Relaxed structures from a DFT study of Zr on C's site at the coherent twin boundary on (111) in C (Fd-3m)

They can include metastable forms and reference structures, such as a clean host or a free molecule. Learned potentials proposed many of the starting structures, and made any amorphous part.

A guest at one site (C431Zr), relaxed in r2SCAN:
432
Lattice="7.5515 -4.3599 0 0 8.7197 0 0 0 37.0507" pbc="T T T"
C 6.284 -2.116 1.537
Zr 0 0 1.457
C 2.577 -0.026 1.537
C 5.034 -0.001 1.521
C 6.241 2.14 1.537
C 1.267 2.243 1.537
C 3.76 2.17 1.518
C 4.974 4.334 1.537
C 0 4.377 1.518
C 2.517 4.359 1.521
C 1.31 6.5 1.537
C 3.791 6.53 1.518
C 3.823 -0.734 2.035
C 6.275 -0.682 2.035
C 5.004 1.415 2.035
C 2.515 1.451 2.047
C 3.728 3.625 2.035
C 1.276 3.677 2.035
C 0 5.815 2.047
C 2.547 5.775 2.035
C 5.036 5.811 2.047
C 1.552 -0.897 2.176
C 0 1.792 2.176
C 5.999 3.463 2.176
C 3.789 -0.732 3.601
C 6.29 -0.713 3.601
C 5.023 1.443 3.601
C 0 1.512 3.636
C 2.518 1.454 3.594
C 1.261 3.647 3.601
C 3.762 3.627 3.601
C 6.241 3.603 3.636
C 0 5.811 3.594
C 2.528 5.803 3.601
C 5.032 5.813 3.594
C 1.31 7.963 3.636
C 5.039 -1.451 4.113
C 1.267 0.731 4.113
C 3.775 0.72 4.113
C 6.288 0.729 4.113
C 2.512 2.908 4.113
C 1.263 5.089 4.113
C 3.776 5.08 4.113
C 6.283 5.091 4.113
C 0 7.255 4.113
C 0 2.939 4.158
C 5.005 2.889 4.158
C 2.545 7.249 4.158
C 5.037 -1.454 5.658
C 1.26 0.727 5.655
C 3.773 0.723 5.658
C 6.291 0.729 5.658
C 0 2.927 5.678
C 2.513 2.905 5.658
C 5.016 2.896 5.678
C 1.259 5.089 5.658
C 3.778 5.083 5.658
C 6.291 5.087 5.655
C 0 7.264 5.655
C 2.535 7.255 5.678
C 6.293 -2.177 6.174
C 2.52 -0.003 6.174
C 5.034 -0.001 6.17
C 1.257 2.183 6.174
C 3.766 2.174 6.182
C 6.289 2.178 6.174
C 0 4.369 6.182
C 2.517 4.359 6.17
C 5.031 4.357 6.174
C 1.262 6.538 6.174
C 3.784 6.534 6.182
C 0 8.719 6.164
C 6.292 -2.18 7.71
C 2.517 -0.001 7.71
C 5.034 -0.001 7.709
C 1.258 2.179 7.71
C 3.77 2.176 7.714
C 6.292 2.179 7.71
C 0 4.365 7.714
C 2.517 4.359 7.709
C 5.034 4.359 7.71
C 1.258 6.539 7.71
C 3.781 6.536 7.714
C 0 8.719 7.705
C 3.776 -0.728 8.226
C 6.293 -0.726 8.226
C 0 1.453 8.224
C 2.515 1.452 8.23
C 5.033 1.452 8.226
C 1.258 3.634 8.226
C 3.774 3.632 8.226
C 6.292 3.632 8.224
C 0 5.815 8.23
C 2.518 5.812 8.226
C 5.036 5.811 8.23
C 1.258 7.992 8.224
C 3.776 -0.727 9.788
C 6.292 -0.727 9.788
C 0 1.452 9.787
C 2.516 1.452 9.789
C 5.034 1.452 9.788
C 1.258 3.633 9.788
C 3.775 3.632 9.788
C 6.293 3.633 9.787
C 0 5.814 9.789
C 2.517 5.812 9.788
C 5.035 5.812 9.789
C 1.258 7.992 9.787
C 6.293 -2.181 10.304
C 2.516 -0.001 10.304
C 5.034 -0.001 10.304
C 1.258 2.179 10.304
C 3.775 2.179 10.304
C 6.292 2.18 10.304
C 0 4.359 10.304
C 2.517 4.359 10.304
C 5.034 4.359 10.304
C 1.258 6.539 10.304
C 3.776 6.539 10.304
C 0 8.719 10.303
C 6.293 -2.181 11.84
C 2.517 -0.001 11.84
C 5.034 -0.001 11.84
C 1.258 2.179 11.84
C 3.775 2.179 11.84
C 6.292 2.179 11.84
C 0 4.359 11.84
C 2.517 4.359 11.84
C 5.034 4.359 11.84
C 1.258 6.539 11.84
C 3.775 6.539 11.84
C 0 8.719 11.839
C 5.034 -1.454 12.352
C 1.258 0.726 12.352
C 3.775 0.726 12.352
C 6.292 0.726 12.352
C 0 2.906 12.353
C 2.517 2.906 12.352
C 5.034 2.906 12.353
C 1.258 5.086 12.352
C 3.775 5.086 12.352
C 6.293 5.086 12.352
C 0 7.266 12.352
C 2.517 7.266 12.353
C 5.034 -1.454 13.889
C 1.258 0.726 13.889
C 3.775 0.726 13.889
C 6.292 0.726 13.889
C -0.001 2.906 13.89
C 2.517 2.906 13.889
C 5.034 2.906 13.89
C 1.258 5.086 13.889
C 3.775 5.086 13.889
C 6.292 5.086 13.889
C -0.001 7.266 13.889
C 2.517 7.266 13.89
C 3.775 -0.727 14.402
C 6.292 -0.727 14.402
C -0.001 1.453 14.402
C 2.517 1.453 14.402
C 5.034 1.453 14.402
C 1.258 3.632 14.402
C 3.775 3.632 14.402
C 6.292 3.632 14.402
C -0.001 5.812 14.402
C 2.517 5.812 14.402
C 5.034 5.812 14.402
C 1.258 7.992 14.402
C 3.775 -0.727 15.939
C 6.292 -0.727 15.939
C -0.001 1.453 15.939
C 2.517 1.453 15.939
C 5.034 1.453 15.939
C 1.258 3.632 15.939
C 3.775 3.632 15.939
C 6.292 3.632 15.939
C -0.001 5.812 15.939
C 2.517 5.812 15.939
C 5.034 5.812 15.939
C 1.258 7.992 15.939
C 6.292 -2.181 16.451
C 2.517 -0.001 16.451
C 5.034 -0.001 16.451
C 1.258 2.179 16.451
C 3.775 2.179 16.451
C 6.292 2.179 16.451
C -0.001 4.359 16.451
C 2.517 4.359 16.451
C 5.034 4.359 16.451
C 1.258 6.539 16.451
C 3.775 6.539 16.451
C -0.001 8.719 16.451
C 6.292 -2.181 17.989
C 2.517 -0.001 17.989
C 5.034 -0.001 17.989
C 1.258 2.179 17.989
C 3.775 2.179 17.989
C 6.292 2.179 17.989
C -0.001 4.359 17.989
C 2.517 4.359 17.989
C 5.034 4.359 17.989
C 1.258 6.539 17.989
C 3.775 6.539 17.989
C -0.001 8.719 17.989
C 5.034 -1.454 18.501
C 1.258 0.726 18.501
C 3.775 0.726 18.501
C 6.292 0.726 18.501
C -0.001 2.906 18.501
C 2.517 2.906 18.501
C 5.034 2.906 18.501
C 1.258 5.086 18.501
C 3.775 5.086 18.501
C 6.292 5.086 18.501
C -0.001 7.266 18.501
C 2.517 7.266 18.501
C 5.034 -1.454 20.038
C 1.258 0.726 20.038
C 3.775 0.726 20.038
C 6.292 0.726 20.038
C -0.001 2.906 20.038
C 2.517 2.906 20.038
C 5.034 2.906 20.038
C 1.258 5.086 20.038
C 3.775 5.086 20.038
C 6.292 5.086 20.038
C -0.001 7.266 20.038
C 2.517 7.266 20.038
C 3.775 -0.727 20.55
C 6.292 -0.727 20.55
C -0.001 1.452 20.55
C 2.517 1.452 20.55
C 5.034 1.452 20.55
C 1.258 3.632 20.55
C 3.775 3.632 20.55
C 6.292 3.632 20.55
C -0.001 5.812 20.55
C 2.517 5.812 20.55
C 5.034 5.812 20.55
C 1.258 7.992 20.55
C 3.775 -0.727 22.088
C 6.292 -0.727 22.088
C -0.001 1.452 22.088
C 2.517 1.452 22.088
C 5.034 1.452 22.088
C 1.258 3.632 22.088
C 3.775 3.632 22.088
C 6.292 3.632 22.088
C -0.001 5.812 22.088
C 2.517 5.812 22.088
C 5.034 5.812 22.088
C 1.258 7.992 22.088
C 6.292 -2.181 22.6
C 2.517 -0.001 22.6
C 5.034 -0.001 22.6
C 1.258 2.179 22.6
C 3.775 2.179 22.6
C 6.292 2.179 22.6
C -0.001 4.359 22.6
C 2.517 4.359 22.6
C 5.034 4.359 22.6
C 1.258 6.539 22.6
C 3.775 6.539 22.6
C -0.001 8.719 22.6
C 6.292 -2.181 24.137
C 2.517 -0.001 24.137
C 5.034 -0.001 24.137
C 1.258 2.179 24.137
C 3.775 2.179 24.137
C 6.292 2.179 24.137
C -0.001 4.359 24.137
C 2.517 4.359 24.137
C 5.034 4.359 24.137
C 1.258 6.539 24.137
C 3.775 6.539 24.137
C -0.001 8.719 24.137
C 5.034 -1.454 24.649
C 1.258 0.726 24.649
C 3.775 0.726 24.649
C 6.292 0.726 24.649
C -0.001 2.906 24.649
C 2.517 2.906 24.649
C 5.034 2.906 24.649
C 1.258 5.086 24.649
C 3.775 5.086 24.649
C 6.292 5.086 24.649
C -0.001 7.266 24.649
C 2.517 7.266 24.649
C 5.034 -1.454 26.185
C 1.258 0.726 26.185
C 3.775 0.726 26.185
C 6.292 0.726 26.185
C -0.001 2.906 26.185
C 2.517 2.906 26.185
C 5.034 2.906 26.185
C 1.258 5.086 26.185
C 3.775 5.086 26.185
C 6.292 5.086 26.185
C -0.001 7.266 26.185
C 2.517 7.266 26.185
C 3.775 -0.727 26.701
C 6.292 -0.728 26.701
C -0.001 1.452 26.701
C 2.517 1.453 26.701
C 5.034 1.452 26.701
C 1.258 3.632 26.701
C 3.775 3.633 26.701
C 6.292 3.632 26.701
C -0.001 5.812 26.701
C 2.517 5.812 26.701
C 5.034 5.812 26.701
C 1.258 7.992 26.701
C 3.775 -0.727 28.262
C 6.292 -0.728 28.262
C -0.001 1.452 28.263
C 2.517 1.453 28.263
C 5.034 1.452 28.262
C 1.258 3.632 28.262
C 3.775 3.633 28.262
C 6.293 3.633 28.263
C -0.001 5.812 28.263
C 2.516 5.812 28.262
C 5.034 5.812 28.263
C 1.258 7.992 28.263
C 5.033 -1.454 28.778
C 1.258 0.726 28.779
C 3.776 0.726 28.778
C 6.292 0.725 28.778
C -0.001 2.905 28.778
C 2.517 2.906 28.778
C 5.034 2.906 28.778
C 1.258 5.085 28.778
C 3.775 5.086 28.778
C 6.292 5.086 28.779
C -0.001 7.266 28.779
C 2.516 7.266 28.778
C 5.033 -1.453 30.315
C 1.259 0.726 30.316
C 3.776 0.726 30.315
C 6.292 0.725 30.315
C -0.001 2.905 30.313
C 2.518 2.906 30.315
C 5.034 2.906 30.313
C 1.258 5.084 30.315
C 3.774 5.086 30.315
C 6.292 5.086 30.316
C -0.001 7.265 30.316
C 2.516 7.266 30.313
C 6.291 -2.18 30.826
C 2.518 0 30.826
C 5.034 -0.001 30.829
C 1.259 2.18 30.826
C 3.778 2.181 30.825
C 6.292 2.178 30.826
C -0.001 4.355 30.825
C 2.517 4.359 30.829
C 5.032 4.359 30.826
C 1.259 6.537 30.826
C 3.772 6.541 30.825
C -0.001 8.719 30.828
C 6.289 -2.178 32.363
C 2.52 0.001 32.363
C 5.034 -0.001 32.369
C 1.261 2.182 32.363
C 3.78 2.182 32.362
C 6.292 2.175 32.363
C -0.001 4.354 32.362
C 2.517 4.359 32.369
C 5.03 4.36 32.363
C 1.259 6.535 32.363
C 3.771 6.542 32.362
C -0.001 8.719 32.366
C 3.775 -0.727 32.882
C 6.292 -0.728 32.882
C -0.001 1.458 32.873
C 2.527 1.459 32.868
C 5.034 1.452 32.882
C 1.259 3.632 32.882
C 3.775 3.633 32.882
C 6.288 3.63 32.873
C -0.001 5.8 32.868
C 2.516 5.812 32.882
C 5.023 5.818 32.868
C 1.262 7.99 32.873
C 3.776 -0.726 34.427
C 6.291 -0.727 34.427
C 0 1.463 34.405
C 2.533 1.462 34.398
C 5.034 1.451 34.427
C 1.26 3.633 34.427
C 3.774 3.634 34.427
C 6.283 3.627 34.405
C 0 5.794 34.398
C 2.516 5.811 34.427
C 5.018 5.822 34.398
C 1.267 7.987 34.405
C 5.032 -1.453 34.939
C 1.292 0.745 34.888
C 3.777 0.727 34.939
C 6.292 0.724 34.939
C 0 2.91 34.939
C 2.518 2.907 34.939
C 5.03 2.904 34.939
C 1.258 5.084 34.939
C 3.773 5.087 34.939
C 6.259 5.105 34.888
C 0 7.227 34.888
C 2.521 7.263 34.939
C 1.275 0.736 36.406
C 6.276 5.095 36.406
C 0 7.246 36.406
C 5.037 -1.454 36.493
C 3.773 0.724 36.493
C 6.291 0.729 36.493
C 0 2.914 36.491
C 2.514 2.905 36.493
C 5.026 2.902 36.491
C 1.259 5.089 36.493
C 3.777 5.083 36.493
C 2.524 7.261 36.491
C 0 8.719 36.592
C 6.301 -2.173 37.005
C 2.519 -0.012 37.005
C 5.034 -0.001 37.012
C 1.25 2.187 37.005
C 3.766 2.174 37.014
C 6.281 2.182 37.005
C 5.031 4.348 37.005
C 0 4.37 37.014
C 2.517 4.359 37.012
C 1.269 6.542 37.005
C 3.785 6.534 37.014

A guest at one site (C431Zr), relaxed in r2SCAN:
432
Lattice="7.5515 -4.3599 0 0 8.7197 0 0 0 37.0507" pbc="T T T"
Zr 0.369 0.212 1.357
C 6.258 -2.094 1.545
C 5.038 0.024 1.522
C 7.549 0.022 1.521
C 3.775 2.178 1.518
C 6.287 2.182 1.519
C 2.541 4.35 1.522
C 5.034 4.352 1.519
C 1.316 6.465 1.545
C 3.795 6.525 1.521
C 2.594 -0.053 1.56
C 1.252 2.271 1.56
C 5.04 -2.901 2.042
C 3.832 -0.735 2.047
C 6.269 -0.663 2.037
C 5.029 1.452 2.031
C 3.773 3.627 2.031
C 1.28 3.684 2.047
C 0.009 5.814 2.042
C 2.561 5.759 2.037
C 2.52 1.454 2.065
C 6.2 3.578 2.08
C 7.484 -2.53 2.222
C 1.552 7.745 2.222
C 5.046 -2.9 3.595
C 3.805 -0.727 3.611
C 6.299 -0.698 3.607
C 2.53 1.46 3.602
C 5.045 1.464 3.592
C 3.791 3.635 3.592
C 6.298 3.635 3.595
C 1.274 3.657 3.611
C 0.012 5.818 3.595
C 2.546 5.802 3.607
C 7.547 -2.828 3.66
C 1.325 7.949 3.66
C 6.301 -3.617 4.118
C 5.054 -1.444 4.118
C 1.277 0.736 4.113
C 3.794 0.732 4.113
C 6.302 0.742 4.114
C 2.532 2.918 4.113
C 5.045 2.912 4.124
C 1.277 5.097 4.118
C 3.795 5.085 4.114
C 0.019 7.264 4.118
C 2.566 -1.469 4.173
C 0.012 2.955 4.173
C 6.304 -3.624 5.658
C 2.554 -1.459 5.687
C 5.053 -1.447 5.663
C 1.273 0.734 5.656
C 3.791 0.734 5.657
C 6.306 0.74 5.66
C 0.014 2.94 5.687
C 2.532 2.915 5.657
C 5.044 2.911 5.661
C 1.275 5.098 5.663
C 3.795 5.089 5.66
C 0.014 7.27 5.658
C 3.802 -2.18 6.188
C 6.309 -2.168 6.179
C 0.014 0.007 6.167
C 2.536 0.005 6.175
C 5.05 0.008 6.172
C 1.274 2.192 6.175
C 3.789 2.186 6.173
C 6.305 2.188 6.174
C 0.014 4.381 6.188
C 2.533 4.367 6.172
C 5.049 4.365 6.174
C 1.278 6.546 6.179
C 3.796 -2.178 7.718
C 6.307 -2.173 7.713
C 0.014 0.007 7.707
C 2.532 0.008 7.711
C 5.048 0.007 7.71
C 1.273 2.187 7.711
C 3.788 2.186 7.71
C 6.306 2.188 7.711
C 0.013 4.375 7.718
C 2.531 4.366 7.71
C 5.048 4.366 7.711
C 1.273 6.546 7.713
C 5.05 -2.902 8.232
C 1.272 -0.72 8.225
C 3.791 -0.721 8.227
C 6.306 -0.718 8.228
C 0.014 1.46 8.225
C 2.531 1.46 8.228
C 5.047 1.46 8.226
C 1.272 3.641 8.227
C 3.789 3.639 8.226
C 6.306 3.64 8.225
C 0.013 5.823 8.232
C 2.532 5.819 8.228
C 5.047 -2.902 9.791
C 1.27 -0.721 9.788
C 3.788 -0.721 9.789
C 6.304 -0.721 9.789
C 0.012 1.459 9.788
C 2.529 1.459 9.789
C 5.045 1.459 9.788
C 1.27 3.639 9.789
C 3.787 3.638 9.788
C 6.305 3.639 9.788
C 0.011 5.82 9.791
C 2.529 5.818 9.789
C 3.787 -2.175 10.305
C 6.304 -2.175 10.305
C 0.011 0.005 10.304
C 2.528 0.005 10.304
C 5.045 0.005 10.305
C 1.27 2.185 10.304
C 3.787 2.185 10.304
C 6.303 2.186 10.305
C 0.011 4.366 10.305
C 2.528 4.365 10.305
C 5.046 4.364 10.305
C 1.27 6.545 10.305
C 3.785 -2.176 11.841
C 6.302 -2.176 11.84
C 0.009 0.004 11.84
C 2.526 0.004 11.84
C 5.043 0.004 11.84
C 1.268 2.184 11.84
C 3.785 2.184 11.84
C 6.302 2.184 11.841
C 0.009 4.364 11.841
C 2.526 4.364 11.84
C 5.044 4.364 11.841
C 1.268 6.544 11.84
C 6.302 -3.629 12.353
C 2.526 -1.449 12.353
C 5.043 -1.449 12.353
C 1.267 0.73 12.352
C 3.784 0.73 12.353
C 6.301 0.731 12.353
C 0.009 2.91 12.353
C 2.526 2.91 12.353
C 5.043 2.91 12.353
C 1.267 5.09 12.353
C 3.784 5.09 12.353
C 0.009 7.27 12.353
C 6.3 -3.63 13.89
C 2.524 -1.45 13.89
C 5.041 -1.451 13.89
C 1.265 0.729 13.889
C 3.782 0.729 13.89
C 6.3 0.729 13.89
C 0.007 2.909 13.89
C 2.524 2.909 13.89
C 5.041 2.909 13.89
C 1.265 5.089 13.89
C 3.783 5.089 13.89
C 0.007 7.269 13.89
C 5.041 -2.904 14.402
C 1.265 -0.724 14.402
C 3.782 -0.724 14.402
C 6.299 -0.724 14.402
C 0.006 1.456 14.402
C 2.523 1.456 14.402
C 5.04 1.456 14.402
C 1.265 3.636 14.402
C 3.782 3.636 14.402
C 6.299 3.636 14.402
C 0.006 5.816 14.402
C 2.523 5.816 14.402
C 5.039 -2.905 15.939
C 1.263 -0.725 15.939
C 3.78 -0.725 15.939
C 6.297 -0.725 15.939
C 0.004 1.455 15.939
C 2.521 1.455 15.939
C 5.039 1.455 15.939
C 1.263 3.635 15.939
C 3.78 3.635 15.939
C 6.297 3.635 15.939
C 0.004 5.815 15.939
C 2.522 5.815 15.939
C 3.78 -2.179 16.451
C 6.297 -2.179 16.451
C 0.004 0.001 16.451
C 2.521 0.001 16.451
C 5.038 0.001 16.451
C 1.262 2.181 16.451
C 3.78 2.181 16.451
C 6.297 2.181 16.451
C 0.004 4.361 16.451
C 2.521 4.361 16.451
C 5.038 4.361 16.451
C 1.262 6.541 16.451
C 3.778 -2.18 17.988
C 6.295 -2.18 17.988
C 0.002 0 17.988
C 2.519 0 17.988
C 5.036 0 17.988
C 1.261 2.18 17.988
C 3.778 2.18 17.988
C 6.295 2.18 17.988
C 0.002 4.36 17.988
C 2.519 4.36 17.988
C 5.036 4.36 17.988
C 1.261 6.54 17.988
C 6.294 -3.634 18.5
C 2.519 -1.454 18.5
C 5.036 -1.454 18.5
C 1.26 0.726 18.5
C 3.777 0.726 18.5
C 6.294 0.726 18.5
C 0.001 2.906 18.5
C 2.519 2.906 18.5
C 5.036 2.906 18.5
C 1.26 5.086 18.5
C 3.777 5.086 18.5
C 0.001 7.266 18.5
C 5.034 -1.455 20.037
C 1.258 0.725 20.037
C 3.775 0.725 20.037
C 6.292 0.725 20.037
C 0 2.905 20.037
C 2.517 2.905 20.037
C 5.034 2.905 20.037
C 1.258 5.085 20.037
C 3.775 5.085 20.037
C 6.292 5.085 20.037
C 0 7.265 20.037
C 2.517 7.265 20.037
C 7.55 -2.908 20.549
C 3.775 -0.728 20.549
C 6.292 -0.728 20.549
C 2.516 1.452 20.549
C 5.033 1.452 20.549
C 7.55 1.452 20.549
C 1.258 3.631 20.549
C 3.775 3.631 20.549
C 6.292 3.631 20.549
C 2.516 5.811 20.549
C 5.033 5.811 20.549
C 1.258 7.991 20.549
C 7.549 -2.909 22.086
C 3.773 -0.729 22.086
C 6.29 -0.729 22.086
C 2.514 1.45 22.086
C 5.031 1.45 22.086
C 7.549 1.45 22.086
C 1.256 3.63 22.086
C 3.773 3.63 22.086
C 6.29 3.63 22.086
C 2.514 5.81 22.086
C 5.031 5.81 22.086
C 1.256 7.99 22.086
C 6.289 -2.183 22.598
C 2.514 -0.003 22.598
C 5.031 -0.003 22.598
C 7.548 -0.003 22.598
C 1.255 2.177 22.598
C 3.772 2.177 22.598
C 6.289 2.177 22.598
C 2.514 4.357 22.598
C 5.031 4.357 22.598
C 7.548 4.357 22.598
C 1.255 6.537 22.598
C 3.772 6.537 22.598
C 6.288 -2.184 24.135
C 2.512 -0.004 24.135
C 5.029 -0.004 24.135
C 7.546 -0.004 24.135
C 1.253 2.176 24.135
C 3.77 2.176 24.135
C 6.288 2.176 24.135
C 2.512 4.356 24.135
C 5.029 4.356 24.135
C 7.546 4.356 24.135
C 1.253 6.536 24.135
C 3.77 6.536 24.135
C 5.028 -1.458 24.648
C 7.546 -1.458 24.648
C 1.253 0.722 24.648
C 3.77 0.722 24.648
C 6.287 0.722 24.648
C 2.511 2.902 24.648
C 5.028 2.902 24.648
C 7.546 2.902 24.648
C 1.253 5.082 24.648
C 3.77 5.082 24.648
C 6.287 5.082 24.648
C 2.511 7.262 24.648
C 5.027 -1.459 26.183
C 7.544 -1.459 26.183
C 1.251 0.721 26.183
C 3.768 0.721 26.183
C 6.285 0.721 26.183
C 2.51 2.901 26.183
C 5.027 2.901 26.183
C 7.544 2.901 26.184
C 1.251 5.081 26.183
C 3.768 5.081 26.183
C 6.285 5.081 26.184
C 2.509 7.261 26.183
C 7.543 -2.913 26.699
C 3.767 -0.732 26.699
C 6.285 -0.733 26.699
C 2.509 1.447 26.699
C 5.026 1.447 26.699
C 7.543 1.447 26.699
C 1.25 3.627 26.699
C 3.767 3.627 26.699
C 6.285 3.627 26.699
C 2.509 5.807 26.699
C 5.026 5.807 26.699
C 1.25 7.987 26.699
C 7.541 -2.914 28.26
C 3.765 -0.733 28.26
C 6.282 -0.734 28.26
C 2.507 1.446 28.261
C 5.024 1.446 28.26
C 7.541 1.446 28.261
C 1.248 3.626 28.26
C 3.765 3.626 28.26
C 6.283 3.626 28.261
C 2.506 5.806 28.26
C 5.024 5.806 28.261
C 1.248 7.986 28.26
C 5.023 -1.46 28.776
C 7.541 -1.462 28.775
C 1.248 0.719 28.777
C 3.765 0.719 28.776
C 6.282 0.718 28.776
C 2.507 2.899 28.776
C 5.024 2.899 28.776
C 7.54 2.899 28.777
C 1.248 5.078 28.776
C 3.764 5.079 28.776
C 6.282 5.079 28.777
C 2.506 7.259 28.775
C 5.02 -1.461 30.312
C 7.539 -1.463 30.31
C 1.246 0.718 30.313
C 3.764 0.719 30.313
C 6.28 0.717 30.312
C 2.505 2.899 30.313
C 5.022 2.898 30.311
C 7.539 2.897 30.313
C 1.246 5.076 30.312
C 3.762 5.079 30.312
C 6.279 5.078 30.313
C 2.504 7.258 30.31
C 6.278 -2.187 30.823
C 2.505 -0.008 30.824
C 5.021 -0.009 30.827
C 7.539 -0.013 30.822
C 1.246 2.172 30.824
C 3.765 2.172 30.824
C 6.279 2.169 30.824
C 2.504 4.351 30.827
C 5.019 4.351 30.824
C 7.538 4.351 30.825
C 1.246 6.529 30.823
C 3.759 6.533 30.822
C 6.274 -2.187 32.359
C 2.506 -0.009 32.361
C 5.019 -0.009 32.367
C 7.537 -0.016 32.358
C 1.246 2.172 32.361
C 3.764 2.172 32.362
C 6.277 2.166 32.36
C 2.503 4.35 32.367
C 7.536 4.35 32.363
C 5.015 4.352 32.36
C 1.244 6.525 32.359
C 3.756 6.533 32.358
C 7.535 -2.911 32.869
C 3.761 -0.735 32.88
C 6.277 -0.737 32.878
C 2.51 1.448 32.869
C 5.019 1.443 32.88
C 7.537 1.429 32.863
C 1.245 3.623 32.88
C 3.76 3.624 32.88
C 6.273 3.62 32.869
C 2.501 5.803 32.878
C 5.007 5.811 32.863
C 1.247 7.979 32.869
C 7.528 -2.906 34.4
C 3.761 -0.735 34.426
C 6.275 -0.736 34.424
C 2.513 1.449 34.402
C 5.019 1.442 34.426
C 7.536 1.42 34.391
C 1.245 3.623 34.426
C 3.759 3.624 34.426
C 6.267 3.617 34.398
C 2.501 5.801 34.424
C 4.999 5.815 34.391
C 1.248 7.971 34.4
C 5.017 -1.46 34.937
C 7.535 -1.458 34.936
C 1.261 0.727 34.884
C 3.76 0.717 34.94
C 6.277 0.713 34.936
C 7.536 2.849 34.879
C 2.502 2.896 34.94
C 5.016 2.895 34.938
C 1.245 5.073 34.937
C 3.757 5.078 34.936
C 6.236 5.1 34.879
C 2.506 7.253 34.936
C 1.241 0.715 36.386
C 7.526 2.86 36.396
C 6.241 5.086 36.396
C 5.024 -1.46 36.493
C 7.533 -1.45 36.49
C 3.761 0.718 36.495
C 6.278 0.721 36.49
C 2.504 2.896 36.495
C 5.019 2.897 36.49
C 1.249 5.08 36.493
C 3.764 5.075 36.49
C 2.512 7.247 36.49
C 7.47 4.311 36.587
C 6.288 -2.178 37.007
C 2.509 -0.032 37.003
C 5.024 -0.004 37.013
C 7.54 0.005 37.014
C 1.228 2.187 37.003
C 3.76 2.17 37.015
C 6.279 2.17 36.998
C 2.51 4.351 37.013
C 5.02 4.351 36.998
C 1.258 6.533 37.007
C 3.776 6.526 37.014
